Relaxed point defects in In2ZnGeN4 (I-4)

Each is one defect in a periodic cell, named by the atoms that it adds and removes. Nearby atoms may have rearranged, and its site needn't be the most stable one. Unless it was free, the lattice is the bulk crystal's, which may come from another functional.

One interstitial N atom (Ge8In16N33Zn8, charge -1), loosely relaxed in r2SCAN:
65
Lattice="-9.5088 0 0 0 -9.5088 0 -4.7544 -4.7544 9.4259" pbc="T T T"
In -4.937 -9.413 0.028
Ge -7.124 -2.397 0.025
Ge -2.413 -2.375 0.016
N -7.48 -8.536 0.398
N -3.427 -8.233 1.107
N -1.344 -6.01 1.112
N -6.06 -5.929 1.066
N -8.178 -3.491 1.143
N -3.376 -3.527 1.134
N -6.084 -1.352 1.187
N -1.404 -1.302 1.154
N -8.422 -8.665 1.523
In -4.787 -7.116 2.328
Zn -7.125 -4.74 2.345
Zn -2.388 -9.495 2.351
In -9.535 -7.135 2.372
Zn -2.362 -4.77 2.374
In -9.519 -2.36 2.384
In -4.699 -2.418 2.372
Zn -7.103 -9.708 2.541
N -3.618 -10.549 3.608
N -10.662 -8.473 3.622
N -5.859 -8.495 3.59
N -8.396 -5.768 3.577
N -3.654 -5.788 3.59
N -5.837 -3.758 3.593
N -10.631 -3.733 3.614
N -8.415 -10.645 3.737
Ge -9.512 -9.486 4.715
Ge -4.727 -9.504 4.705
In -11.88 -7.089 4.723
In -7.129 -7.12 4.68
Ge -9.501 -4.753 4.725
Ge -4.744 -4.77 4.739
In -7.057 -2.426 4.742
In -11.866 -11.891 4.763
N -10.537 -10.572 5.833
N -5.744 -10.615 5.837
N -8.479 -8.357 5.827
N -3.739 -8.354 5.805
N -5.791 -5.876 5.848
N -8.405 -3.682 5.801
N -10.548 -5.838 5.857
N -3.726 -3.649 5.858
Zn -9.329 -11.792 6.904
In -7.093 -9.466 7.033
In -11.87 -9.413 7.023
Zn -4.731 -11.883 7.091
Zn -9.504 -7.085 7.075
Zn -4.759 -7.137 7.063
In -7.155 -4.785 7.119
In -11.885 -4.702 7.179
N -10.557 -12.757 8.02
N -12.987 -10.756 8.238
N -5.998 -12.92 8.313
N -8.173 -10.821 8.272
N -10.749 -8.139 8.306
N -6.03 -8.127 8.309
N -12.997 -6.178 8.291
N -8.305 -6.074 8.371
Ge -11.672 -11.734 9.17
Ge -7.123 -11.887 9.419
In -9.444 -9.471 9.38
In -4.758 -9.486 9.424
In -4.798 -4.841 9.415

One interstitial N atom (Ge8In16N33Zn8, charge -3), loosely relaxed in r2SCAN:
65
Lattice="-9.5088 0 0 0 -9.5088 0 -4.7544 -4.7544 9.4259" pbc="T T T"
In -0.034 -4.699 0.025
Ge -2.227 -2.516 0.149
N -3.492 -8.266 1.097
N -8.139 -8.238 1.123
N -1.375 -6.241 1.116
N -6.125 -6.041 1.12
N -7.946 -3.462 1.129
N -3.704 -3.454 1.064
N -6.119 -1.165 1.086
N -1.372 -1.006 1.077
N -1.216 -3.615 1.247
In -4.746 -7.109 2.344
Zn -2.353 -4.716 2.302
In -9.53 -2.392 2.308
In -4.846 -2.339 2.347
Zn -7.152 -9.505 2.356
Zn -2.402 -9.459 2.35
In -9.504 -7.143 2.365
Zn -7.125 -4.759 2.367
N -8.404 -10.556 3.597
N -3.654 -10.532 3.585
N -10.63 -8.483 3.619
N -5.871 -8.474 3.577
N -8.393 -5.786 3.631
N -3.617 -5.754 3.578
N -5.889 -3.717 3.623
N -10.602 -3.713 3.855
In -2.388 -11.868 4.728
Ge -9.522 -9.522 4.714
Ge -4.762 -9.505 4.695
In -11.857 -7.097 4.703
In -7.122 -7.148 4.732
Ge -4.743 -4.728 4.698
In -7.166 -2.406 4.742
Ge -9.487 -4.764 4.812
N -5.781 -10.635 5.798
N -8.485 -8.416 5.808
N -3.708 -8.388 5.773
N -5.749 -5.869 5.781
N -10.54 -10.606 5.867
N -10.499 -5.927 5.902
N -8.422 -3.682 5.927
N -3.745 -3.629 5.852
Zn -4.714 -7.115 7.012
In -11.875 -4.753 7.046
Zn -9.507 -11.898 7.066
Zn -4.768 -11.863 7.066
In -11.926 -9.494 7.064
In -7.14 -9.534 7.062
Zn -9.437 -7.168 7.105
In -7.085 -4.863 7.114
N -6.029 -8.106 8.056
N -6.025 -12.915 8.223
N -10.79 -8.145 8.225
N -10.78 -12.91 8.289
N -8.259 -10.883 8.301
N -13.018 -10.846 8.319
N -8.186 -6.185 8.343
N -12.986 -6.091 8.283
In -4.738 -14.213 9.395
Ge -7.149 -11.969 9.407
Ge -11.89 -11.892 9.422
In -9.58 -9.521 9.383
Ge -11.833 -7.107 9.409
In -9.474 -4.803 9.365

One interstitial N atom (Ge8In16N33Zn8, charge +2, atomic moments summing to 0.7 μB), loosely relaxed in r2SCAN:
65
Lattice="-9.5088 0 0 0 -9.5088 0 -4.7544 -4.7544 9.4259" pbc="T T T"
N -1.308 -6.013 1.048
N -3.395 -8.292 1.059
N -8.168 -8.246 1.097
N -6.161 -5.996 1.075
N -8.152 -3.484 1.108
N -3.407 -3.442 1.072
N -6.117 -1.253 1.114
N -1.354 -1.239 1.091
In -4.983 -7.407 2.085
Zn -2.101 -4.544 2.055
Zn -7.18 -9.526 2.331
Zn -2.377 -9.51 2.333
In -9.506 -7.12 2.328
Zn -7.148 -4.75 2.349
In -4.755 -2.356 2.345
In -9.497 -2.342 2.316
N -3.675 -5.681 2.804
N -8.406 -10.52 3.566
N -3.654 -10.507 3.573
N -10.61 -8.495 3.55
N -5.902 -8.47 3.608
N -8.411 -5.762 3.571
N -10.647 -3.711 3.553
N -5.892 -3.701 3.6
N -3.668 -5.778 4.01
In -2.383 -11.85 4.68
In -7.18 -11.838 4.706
Ge -9.501 -9.513 4.695
Ge -4.762 -9.506 4.709
In -7.167 -7.101 4.71
Ge -9.52 -4.734 4.68
In -11.721 -7.308 4.89
Ge -4.958 -4.554 4.941
N -10.543 -10.613 5.809
N -5.807 -10.602 5.816
N -8.502 -8.379 5.814
N -3.75 -8.396 5.847
N -10.535 -5.838 5.827
N -8.52 -3.61 5.805
N -5.844 -5.848 5.891
N -3.734 -3.564 5.868
Zn -9.532 -11.867 7.057
Zn -4.809 -11.821 7.08
In -11.877 -9.532 7.079
In -7.154 -9.487 7.062
Zn -9.5 -7.139 7.068
Zn -4.758 -7.122 7.073
In -11.9 -4.743 7.062
In -7.216 -4.702 7.09
N -10.788 -12.898 8.284
N -6.036 -12.89 8.281
N -13.026 -10.857 8.269
N -8.27 -10.844 8.292
N -10.779 -8.145 8.285
N -6.025 -8.139 8.28
N -13.005 -6.099 8.286
N -8.261 -6.107 8.269
In -9.543 -4.804 9.349
Ge -11.935 -11.886 9.379
Ge -7.146 -11.868 9.39
In -14.227 -9.47 9.363
In -9.519 -9.493 9.415
Ge -11.89 -7.123 9.41
Ge -7.122 -7.092 9.382
In -4.767 -4.74 9.387

One interstitial N atom (Ge8In16N33Zn8, charge -2, atomic moments summing to 0.8 μB), loosely relaxed in r2SCAN:
65
Lattice="-9.5088 0 0 0 -9.5088 0 -4.7544 -4.7544 9.4259" pbc="T T T"
Ge -2.243 -2.483 0.093
N -3.474 -8.272 1.103
N -8.138 -8.239 1.127
N -1.382 -6.194 1.122
N -6.124 -6.031 1.125
N -8.036 -3.464 1.126
N -3.632 -3.481 1.075
N -6.113 -1.203 1.099
N -1.342 -1.05 1.077
N -1.25 -3.601 1.227
Zn -2.389 -9.476 2.347
In -4.748 -7.117 2.349
Zn -2.351 -4.726 2.338
Zn -7.143 -9.512 2.358
In -9.503 -7.139 2.363
Zn -7.141 -4.751 2.36
In -9.54 -2.382 2.358
In -4.813 -2.35 2.355
N -8.399 -10.548 3.606
N -3.644 -10.535 3.584
N -10.626 -8.486 3.606
N -5.87 -8.477 3.581
N -8.397 -5.781 3.622
N -3.614 -5.755 3.574
N -5.885 -3.719 3.604
N -10.61 -3.716 3.829
In -11.899 -11.864 4.746
Ge -9.52 -9.515 4.718
Ge -4.755 -9.505 4.696
In -11.857 -7.108 4.701
In -7.125 -7.142 4.725
Ge -4.746 -4.731 4.694
In -7.155 -2.404 4.737
Ge -9.489 -4.768 4.805
N -5.777 -10.633 5.801
N -8.488 -8.405 5.813
N -3.703 -8.389 5.779
N -5.755 -5.864 5.781
N -3.747 -3.633 5.848
N -10.536 -10.606 5.867
N -10.506 -5.923 5.894
N -8.431 -3.674 5.912
In -7.141 -9.529 7.049
Zn -4.711 -7.109 7.003
In -11.876 -4.753 7.047
Zn -9.505 -11.897 7.068
Zn -4.768 -11.87 7.064
In -11.917 -9.492 7.068
Zn -9.455 -7.164 7.109
In -7.09 -4.843 7.107
N -6.021 -8.103 8.059
N -6.023 -12.909 8.247
N -10.778 -12.911 8.294
N -13.013 -10.855 8.312
N -8.253 -10.878 8.299
N -10.787 -8.153 8.264
N -8.199 -6.169 8.338
N -12.986 -6.093 8.284
In -14.234 -14.214 9.392
Ge -7.153 -11.955 9.413
Ge -11.888 -11.889 9.424
In -9.564 -9.535 9.386
In -4.8 -9.475 9.41
Ge -11.86 -7.115 9.417
In -9.485 -4.798 9.377

One interstitial Zn atom (Ge8In16N32Zn9, charge +2), relaxed in r2SCAN:
65
Lattice="-9.5088 0 0 0 -9.5088 0 -4.7544 -4.7544 9.4259" pbc="T T T"
In -9.506 -9.51 0.01
N -3.364 -8.3 1.086
N -8.135 -8.22 1.118
N -6.011 -5.991 1.134
N -1.339 -6.025 1.114
N -8.163 -3.483 1.114
N -3.493 -3.519 1.137
N -1.369 -1.289 1.117
N -6.136 -1.208 1.084
Zn -4.756 -4.757 2.197
Zn -7.185 -9.509 2.353
Zn -2.317 -9.511 2.355
In -4.748 -7.384 2.355
In -9.501 -7.145 2.354
Zn -2.22 -4.758 2.353
Zn -7.287 -4.749 2.36
In -9.513 -2.366 2.354
In -4.753 -2.128 2.358
N -8.402 -10.541 3.594
N -3.585 -10.478 3.633
N -10.61 -8.478 3.596
N -5.917 -8.542 3.632
N -8.403 -5.794 3.604
N -3.705 -5.793 3.581
N -10.61 -3.719 3.604
N -5.801 -3.72 3.582
In -11.875 -11.891 4.727
In -7.136 -11.881 4.711
Ge -9.504 -9.51 4.723
Ge -4.75 -9.511 4.75
In -11.875 -7.138 4.71
In -7.135 -7.129 4.728
Ge -9.505 -4.757 4.721
Ge -4.752 -4.758 4.842
N -5.743 -10.671 5.833
N -10.534 -10.619 5.843
N -8.475 -8.401 5.842
N -3.759 -8.349 5.833
N -10.552 -5.857 5.823
N -8.459 -3.653 5.819
N -5.8 -5.879 5.875
N -3.702 -3.634 5.871
Zn -9.5 -11.91 7.022
In -11.93 -9.504 7.024
In -7.08 -9.517 7.024
Zn -9.507 -7.113 7.021
Zn -4.736 -11.898 7.109
Zn -4.765 -7.126 7.111
In -11.875 -4.761 7.102
In -7.137 -4.749 7.101
N -8.193 -10.904 8.232
N -10.819 -8.115 8.232
N -10.754 -12.881 8.297
N -6 -12.919 8.318
N -12.978 -10.843 8.319
N -6.035 -8.177 8.321
N -13.012 -6.1 8.318
N -8.258 -6.138 8.297
In -9.505 -9.51 9.069
Ge -11.863 -11.871 9.423
Ge -7.115 -11.892 9.419
In -4.75 -9.51 9.412
Ge -11.893 -7.127 9.419
Ge -7.147 -7.15 9.423
In -9.504 -4.754 9.357

One interstitial Ge atom (Ge9In16N32Zn8, charge +4), loosely relaxed in r2SCAN:
65
Lattice="-9.5088 0 0 0 -9.5088 0 -4.7544 -4.7544 9.4259" pbc="T T T"
In -9.467 -9.484 0.004
In -4.756 -9.501 0.005
Ge -2.336 -7.338 0.015
Ge -7.111 -7.177 0.006
In -9.127 -4.753 -0.001
Ge -7.115 -2.302 0.006
Ge -2.376 -2.141 0.019
Ge -2.36 -4.741 0.195
N -8.163 -8.234 1.129
N -1.311 -5.997 1.066
N -3.404 -3.486 1.077
N -6.064 -1.242 1.128
N -3.398 -8.283 1.156
N -6.161 -6.052 1.18
N -8.064 -3.425 1.183
N -1.315 -1.192 1.156
Zn -7.115 -9.495 2.361
Zn -2.354 -9.492 2.415
In -9.441 -7.124 2.422
In -4.743 -7.135 2.369
Zn -7.11 -4.738 2.436
In -9.479 -2.34 2.372
In -4.788 -2.348 2.426
Zn -2.376 -4.716 2.788
N -8.365 -10.507 3.59
N -3.611 -10.53 3.591
N -10.611 -8.452 3.592
N -5.862 -8.479 3.583
N -3.665 -5.821 3.65
N -8.386 -5.733 3.616
N -5.841 -3.741 3.62
N -10.562 -3.652 3.65
Ge -9.483 -9.486 4.688
Ge -4.741 -9.5 4.683
In -11.852 -7.136 4.748
In -7.098 -7.097 4.678
In -7.128 -2.379 4.685
In -11.88 -11.843 4.753
Ge -9.482 -4.73 4.76
Ge -4.745 -4.748 4.762
N -5.736 -10.65 5.804
N -10.485 -10.589 5.836
N -3.743 -8.39 5.828
N -8.487 -8.331 5.804
N -10.521 -5.845 5.847
N -3.706 -3.63 5.846
N -5.77 -5.885 5.861
N -8.461 -3.591 5.862
In -7.11 -9.491 6.839
Zn -9.594 -11.922 6.997
In -11.873 -9.49 6.989
Zn -4.631 -7.061 6.992
In -7.116 -4.741 7.023
Zn -4.731 -11.88 7.05
Zn -9.496 -7.108 7.05
In -11.868 -4.739 7.069
N -12.912 -10.905 8.245
N -10.826 -8.079 8.245
N -10.722 -12.899 8.313
N -5.981 -12.933 8.271
N -13.016 -6.088 8.312
N -8.247 -6.058 8.276
N -8.109 -10.667 8.527
N -6.118 -8.321 8.534
In -9.855 -9.482 9.419

One interstitial Ge atom (Ge9In16N32Zn8, charge +2), loosely relaxed in r2SCAN:
65
Lattice="-9.5088 0 0 0 -9.5088 0 -4.7544 -4.7544 9.4259" pbc="T T T"
Ge -2.489 -7.198 0.023
N -3.323 -3.482 0.968
N -1.363 -1.21 1.036
N -3.489 -8.32 1.112
N -8.148 -8.227 1.112
N -6.102 -6.017 1.109
Ge -1.6 -4.337 1.139
N -7.996 -3.398 1.101
N -6.018 -1.229 1.123
N -1.691 -6.169 1.393
Zn -7.113 -9.51 2.341
Zn -2.392 -9.512 2.327
In -4.811 -7.195 2.348
In -9.493 -7.131 2.349
Zn -7.115 -4.751 2.331
In -9.492 -2.357 2.258
In -4.694 -2.387 2.339
Zn -2.402 -5.08 3.196
N -8.396 -10.557 3.515
N -5.835 -3.735 3.548
N -3.634 -10.529 3.585
N -10.621 -8.513 3.553
N -5.9 -8.509 3.621
N -8.38 -5.767 3.564
N -10.622 -3.714 3.623
N -3.842 -6.006 3.827
Ge -9.483 -9.534 4.644
In -7.127 -2.376 4.632
In -2.405 -11.854 4.731
Ge -4.779 -9.541 4.718
In -7.136 -7.129 4.723
Ge -9.454 -4.768 4.727
In -11.878 -7.313 4.806
Ge -4.845 -4.745 4.778
N -10.484 -10.659 5.772
N -5.803 -10.668 5.812
N -8.498 -8.418 5.783
N -10.554 -5.879 5.774
N -8.479 -3.596 5.793
N -3.754 -3.632 5.826
N -3.754 -8.482 5.914
N -5.869 -5.824 5.882
Zn -9.502 -11.889 7.046
In -11.755 -9.555 7.01
In -7.163 -9.552 7.009
Zn -9.5 -7.14 6.987
Zn -4.74 -7.05 6.975
In -11.885 -4.747 7.02
Zn -4.776 -11.868 7.069
In -7.146 -4.639 7.069
N -6.074 -8.089 8.146
N -8.314 -6.025 8.191
N -10.8 -12.884 8.254
N -12.967 -10.858 8.251
N -8.255 -10.865 8.307
N -10.727 -8.144 8.262
N -12.967 -6.101 8.285
N -6.018 -12.852 8.353
In -13.875 -9.15 9.037
Ge -7.141 -6.954 9.244
In -14.226 -14.229 9.388
Ge -11.881 -11.878 9.414
In -9.536 -9.532 9.391
Ge -11.766 -7.052 9.399
In -9.556 -4.724 9.363

One interstitial Ge atom (Ge9In16N32Zn8, charge +3, atomic moments summing to 0.7 μB), loosely relaxed in r2SCAN:
65
Lattice="-9.5088 0 0 0 -9.5088 0 -4.7544 -4.7544 9.4259" pbc="T T T"
N -1.257 -6.066 0.904
N -3.521 -3.41 0.937
Ge -1.886 -4.326 0.98
N -8.161 -8.231 1.104
N -3.386 -8.242 1.09
N -6.136 -6.026 1.089
N -8.082 -3.465 1.122
N -6.061 -1.253 1.116
N -1.388 -1.194 1.078
Zn -7.122 -9.502 2.326
In -4.778 -7.159 2.296
In -9.515 -2.354 2.28
Zn -2.385 -9.48 2.354
In -9.488 -7.124 2.362
Zn -7.111 -4.766 2.367
In -4.779 -2.376 2.402
Zn -2.399 -4.764 3.337
N -8.397 -10.533 3.516
N -3.641 -10.514 3.582
N -10.614 -8.481 3.566
N -5.871 -8.481 3.562
N -8.389 -5.765 3.582
N -5.873 -3.759 3.604
N -3.759 -5.919 3.698
N -10.532 -3.599 3.73
Ge -9.468 -9.509 4.663
Ge -4.788 -9.509 4.695
In -7.128 -7.148 4.683
In -7.153 -2.354 4.659
In -11.911 -11.772 4.793
In -11.888 -7.253 4.764
Ge -9.433 -4.76 4.766
Ge -4.834 -4.786 4.778
N -10.469 -10.603 5.812
N -5.798 -10.632 5.808
N -8.465 -8.396 5.81
N -10.559 -5.872 5.78
N -3.72 -3.671 5.792
N -8.458 -3.598 5.825
N -3.776 -8.436 5.876
N -5.812 -5.929 5.887
Zn -9.513 -11.897 7.045
Zn -4.766 -11.904 6.995
In -11.809 -9.501 6.992
In -7.149 -9.542 7.039
Zn -9.526 -7.143 6.993
In -7.12 -4.698 7.009
Zn -4.702 -7.124 7.072
In -11.887 -4.772 7.05
N -12.884 -10.967 8.146
N -5.992 -12.918 8.247
N -8.315 -6.017 8.171
N -10.752 -12.945 8.266
N -8.268 -10.861 8.287
N -10.784 -8.125 8.254
N -13.012 -6.111 8.312
N -6.128 -8.316 8.574
Ge -7.165 -11.959 9.313
In -9.62 -9.554 9.324
In -13.843 -9.546 9.266
Ge -7.212 -6.879 9.31
In -14.244 -14.225 9.4
In -9.523 -14.24 9.413
Ge -11.851 -11.945 9.389
Ge -11.84 -7.091 9.414

One interstitial In atom (Ge8In17N32Zn8, charge +3), loosely relaxed in r2SCAN:
65
Lattice="-9.5088 0 0 0 -9.5088 0 -4.7544 -4.7544 9.4259" pbc="T T T"
Ge -7.124 -7.139 0.047
Ge -2.378 -7.125 0.049
In -9.5 -4.723 0.037
In -9.512 -0.033 0.041
In -4.767 -9.452 0.135
In -4.737 -4.812 0.137
Ge -7.155 -2.383 0.123
Ge -2.348 -2.376 0.123
N -8.121 -8.301 1.148
N -1.382 -5.96 1.147
N -3.372 -8.225 1.204
N -6.134 -6.037 1.201
N -8.169 -3.512 1.213
N -3.408 -3.487 1.192
N -6.097 -1.269 1.188
N -1.339 -1.243 1.214
In -9.506 -7.131 2.167
Zn -7.127 -9.523 2.416
Zn -2.385 -9.504 2.414
In -4.754 -7.132 2.384
Zn -7.122 -4.762 2.411
Zn -2.376 -4.744 2.419
In -9.506 -2.377 2.403
In -4.753 -2.378 2.423
N -8.371 -10.567 3.643
N -3.623 -10.531 3.649
N -5.825 -8.526 3.622
N -3.685 -5.736 3.62
N -10.644 -3.694 3.642
N -5.887 -3.734 3.649
N -10.593 -8.454 3.703
N -8.423 -5.811 3.707
Zn -9.515 -7.132 4.727
In -11.913 -11.886 4.771
In -7.101 -11.885 4.77
Ge -9.504 -9.671 4.776
Ge -4.753 -9.557 4.778
In -6.884 -7.124 4.761
In -2.631 -7.139 4.76
Ge -4.753 -4.708 4.778
Ge -9.507 -4.59 4.773
N -10.548 -10.663 5.923
N -5.78 -10.642 5.904
N -8.447 -8.421 5.873
N -3.78 -8.433 5.94
N -10.566 -5.839 5.871
N -5.726 -5.832 5.94
N -8.464 -3.6 5.923
N -3.727 -3.621 5.902
Zn -4.752 -11.885 7.148
In -11.917 -9.558 7.137
In -7.094 -4.706 7.138
Zn -9.504 -11.885 7.169
In -7.078 -9.546 7.173
Zn -4.751 -7.131 7.18
In -11.935 -4.717 7.173
In -9.508 -7.131 7.358
N -10.757 -12.916 8.366
N -5.997 -12.899 8.386
N -13.016 -10.874 8.384
N -8.254 -10.855 8.369
N -6.033 -8.128 8.374
N -12.979 -6.134 8.375
N -10.831 -8.253 8.458
N -8.183 -6.016 8.458

One interstitial In atom (Ge8In17N32Zn8, charge +1), loosely relaxed in r2SCAN:
65
Lattice="-9.5088 0 0 0 -9.5088 0 -4.7544 -4.7544 9.4259" pbc="T T T"
N -8.165 -8.262 1.11
N -3.36 -8.31 1.072
N -1.332 -6.035 1.104
N -8.168 -3.478 1.11
N -6.14 -1.198 1.075
N -1.336 -1.25 1.108
N -6.12 -6.121 1.161
N -3.37 -3.4 1.158
In -4.75 -4.756 2.132
Zn -2.3 -9.502 2.349
In -9.499 -7.167 2.346
In -9.509 -2.339 2.346
Zn -7.203 -9.518 2.352
In -4.769 -7.473 2.365
Zn -7.373 -4.77 2.357
Zn -2.119 -4.744 2.352
In -4.729 -2.04 2.363
N -8.407 -10.538 3.608
N -10.606 -8.48 3.602
N -8.425 -5.813 3.62
N -3.705 -5.821 3.646
N -10.584 -3.696 3.617
N -5.806 -3.692 3.643
N -3.562 -10.439 3.66
N -5.943 -8.579 3.66
In -11.877 -11.89 4.732
In -7.149 -11.863 4.726
Ge -9.508 -9.509 4.728
In -11.864 -7.156 4.73
In -7.138 -7.129 4.735
Ge -9.507 -4.755 4.731
Ge -4.752 -9.509 4.776
Ge -4.754 -4.757 4.899
N -5.741 -10.673 5.841
N -3.765 -8.346 5.844
N -10.542 -5.861 5.819
N -8.472 -3.647 5.818
N -10.539 -10.611 5.851
N -8.476 -8.408 5.852
N -5.814 -5.885 5.897
N -3.691 -3.628 5.893
Zn -9.522 -11.922 7.011
In -11.959 -9.517 7.024
In -7.053 -9.5 7.022
Zn -9.491 -7.098 7.013
Zn -4.752 -11.898 7.103
Zn -4.757 -7.125 7.109
In -11.867 -4.784 7.089
In -7.146 -4.723 7.088
N -8.177 -10.921 8.189
N -10.837 -8.098 8.193
N -10.766 -12.898 8.278
N -6.005 -12.915 8.31
N -12.999 -10.864 8.308
N -6.011 -8.166 8.312
N -13.008 -6.106 8.311
N -8.24 -6.123 8.275
In -9.504 -9.505 8.944
In -9.504 -4.756 9.333
Ge -11.908 -11.924 9.401
Ge -7.119 -11.894 9.409
In -4.748 -9.512 9.401
Ge -11.893 -7.125 9.413
Ge -7.099 -7.097 9.4
In -4.752 -4.754 9.415

One interstitial In atom (Ge8In17N32Zn8, charge +2, atomic moments summing to 0.7 μB), loosely relaxed in r2SCAN:
65
Lattice="-9.5088 0 0 0 -9.5088 0 -4.7544 -4.7544 9.4259" pbc="T T T"
N -3.361 -8.313 1.076
N -8.155 -8.249 1.109
N -1.33 -6.036 1.107
N -8.171 -3.476 1.11
N -1.348 -1.262 1.107
N -6.14 -1.195 1.076
N -6.098 -6.096 1.157
N -3.398 -3.42 1.159
In -4.75 -4.756 2.123
Zn -7.205 -9.516 2.353
Zn -2.297 -9.505 2.351
In -4.766 -7.487 2.371
In -9.497 -7.169 2.351
Zn -7.388 -4.769 2.356
Zn -2.108 -4.744 2.353
In -9.512 -2.341 2.35
In -4.735 -2.024 2.371
N -8.407 -10.538 3.605
N -10.606 -8.481 3.603
N -8.424 -5.814 3.622
N -3.712 -5.823 3.628
N -10.586 -3.696 3.621
N -5.796 -3.692 3.626
N -3.558 -10.441 3.664
N -5.945 -8.578 3.664
In -11.872 -11.888 4.739
In -7.148 -11.866 4.72
Ge -9.506 -9.509 4.731
In -11.863 -7.154 4.723
In -7.14 -7.131 4.741
Ge -9.505 -4.756 4.733
Ge -4.751 -9.509 4.777
Ge -4.753 -4.757 4.892
N -5.737 -10.68 5.839
N -3.768 -8.338 5.841
N -10.549 -5.859 5.819
N -8.463 -3.649 5.817
N -10.536 -10.61 5.857
N -8.477 -8.409 5.857
N -5.812 -5.881 5.894
N -3.692 -3.63 5.89
Zn -9.514 -11.925 7.009
In -11.962 -9.512 7.017
In -7.051 -9.507 7.017
Zn -9.496 -7.095 7.01
Zn -4.746 -11.901 7.108
Zn -4.76 -7.12 7.113
In -11.87 -4.78 7.094
In -7.143 -4.728 7.095
N -8.172 -10.923 8.197
N -10.842 -8.094 8.197
N -10.761 -12.893 8.279
N -6.002 -12.916 8.315
N -12.993 -10.857 8.311
N -6.019 -8.168 8.314
N -13.01 -6.102 8.316
N -8.247 -6.128 8.279
In -9.505 -9.507 8.897
In -9.503 -4.755 9.331
Ge -11.897 -11.914 9.4
Ge -7.115 -11.898 9.416
In -4.749 -9.511 9.4
Ge -11.896 -7.122 9.417
Ge -7.111 -7.109 9.4
In -4.752 -4.755 9.422

N in place of one Zn atom (Ge8In16N33Zn7, charge +1), loosely relaxed in r2SCAN:
64
Lattice="-9.5088 0 0 0 -9.5088 0 -4.7544 -4.7544 9.4259" pbc="T T T"
In -0.049 -9.504 0.037
Ge -7.136 -7.116 0.009
Ge -7.154 -2.4 0.038
Ge -2.385 -2.363 0.007
In -4.759 -0.03 0.001
N -8.154 -8.255 1.119
N -3.409 -8.234 1.124
N -6.105 -6.003 1.109
N -1.352 -6.011 1.108
N -3.399 -3.491 1.133
N -6.128 -1.263 1.135
N -8.203 -3.504 1.156
N -1.356 -1.261 1.16
Zn -2.407 -9.518 2.331
In -9.514 -7.131 2.32
In -4.783 -7.128 2.312
Zn -2.378 -4.765 2.321
Zn -7.098 -4.733 2.311
In -9.524 -2.36 2.347
In -4.758 -2.376 2.344
Zn -7.134 -9.512 2.359
N -8.4 -10.559 3.584
N -3.648 -10.538 3.6
N -10.607 -8.479 3.576
N -5.851 -8.488 3.575
N -8.365 -5.808 3.564
N -3.633 -5.77 3.586
N -10.645 -3.757 3.612
N -5.871 -3.726 3.599
In -2.549 -7.302 4.543
Ge -9.317 -4.596 4.536
In -11.884 -11.863 4.718
In -7.101 -11.848 4.713
Ge -9.491 -9.517 4.707
Ge -4.784 -9.534 4.718
In -7.102 -7.149 4.716
Ge -4.762 -4.759 4.711
N -8.443 -8.409 5.741
N -10.531 -10.622 5.826
N -5.77 -5.872 5.828
N -8.472 -3.641 5.846
N -3.718 -3.637 5.815
N -5.801 -10.612 5.87
N -3.759 -8.419 5.856
N -10.383 -6.067 5.984
N -9.809 -6.815 6.681
Zn -9.513 -11.869 7.074
Zn -4.775 -11.866 7.086
In -11.87 -9.503 7.079
In -7.188 -9.455 7.081
Zn -4.776 -7.144 7.081
In -7.117 -4.787 7.089
In -12.057 -4.655 7.22
N -10.762 -12.914 8.304
N -6.016 -12.902 8.3
N -13.001 -10.877 8.294
N -8.259 -10.857 8.299
N -6.027 -8.151 8.314
N -13.039 -6.126 8.331
N -10.878 -8.218 8.389
N -8.182 -6.028 8.382
Ge -7.141 -11.882 9.417
In -9.505 -9.462 9.387
In -4.757 -9.51 9.399

N in place of one Zn atom (Ge8In16N33Zn7, charge +3), loosely relaxed in r2SCAN:
64
Lattice="-9.5088 0 0 0 -9.5088 0 -4.7544 -4.7544 9.4259" pbc="T T T"
Ge -7.148 -7.145 0.002
In -9.477 -4.786 0.041
Ge -7.151 -2.416 0.033
Ge -2.299 -2.553 0.081
N -3.453 -8.314 1.033
N -8.174 -8.277 1.11
N -6.118 -6.051 1.141
N -1.388 -6.032 1.108
N -3.433 -3.529 1.131
N -6.104 -1.267 1.125
N -1.426 -1.264 1.088
N -8.217 -3.462 1.206
Zn -7.132 -9.496 2.34
Zn -2.464 -9.521 2.323
In -4.738 -7.159 2.333
In -9.517 -7.14 2.311
Zn -7.1 -4.734 2.316
Zn -2.375 -4.809 2.376
In -9.55 -2.351 2.412
In -4.754 -2.367 2.367
N -10.689 -8.446 3.54
N -3.645 -10.538 3.627
N -8.432 -10.43 3.648
N -5.881 -8.501 3.605
N -8.379 -5.797 3.552
N -3.613 -5.81 3.631
N -5.863 -3.725 3.608
N -10.648 -3.775 3.659
In -7.031 -7.048 4.62
In -7.116 -11.826 4.684
Ge -9.675 -9.487 4.662
Ge -4.76 -9.507 4.743
In -11.897 -7.179 4.75
Ge -9.39 -4.717 4.658
Ge -4.729 -4.746 4.719
In -11.899 -11.883 4.762
N -5.764 -5.861 5.849
N -8.478 -3.583 5.799
N -10.544 -10.567 5.866
N -5.833 -10.577 5.871
N -3.744 -8.393 5.859
N -3.687 -3.681 5.87
N -10.195 -6.101 6.005
N -8.666 -7.915 6.061
N -9.175 -6.802 6.652
In -7.105 -4.68 6.983
Zn -9.518 -11.865 7.064
Zn -4.759 -11.891 7.083
In -11.913 -9.478 7.132
In -7.173 -9.451 7.109
Zn -4.744 -7.129 7.076
In -11.869 -4.814 7.125
N -8.593 -6.266 7.743
N -10.788 -12.895 8.26
N -6.053 -12.947 8.303
N -13.034 -10.892 8.313
N -8.27 -10.842 8.283
N -5.985 -8.175 8.309
N -13.009 -6.132 8.321
N -10.856 -8.211 8.398
Ge -7.164 -11.891 9.4
In -9.565 -9.512 9.399
In -9.602 -4.784 9.351
In -4.766 -4.774 9.411
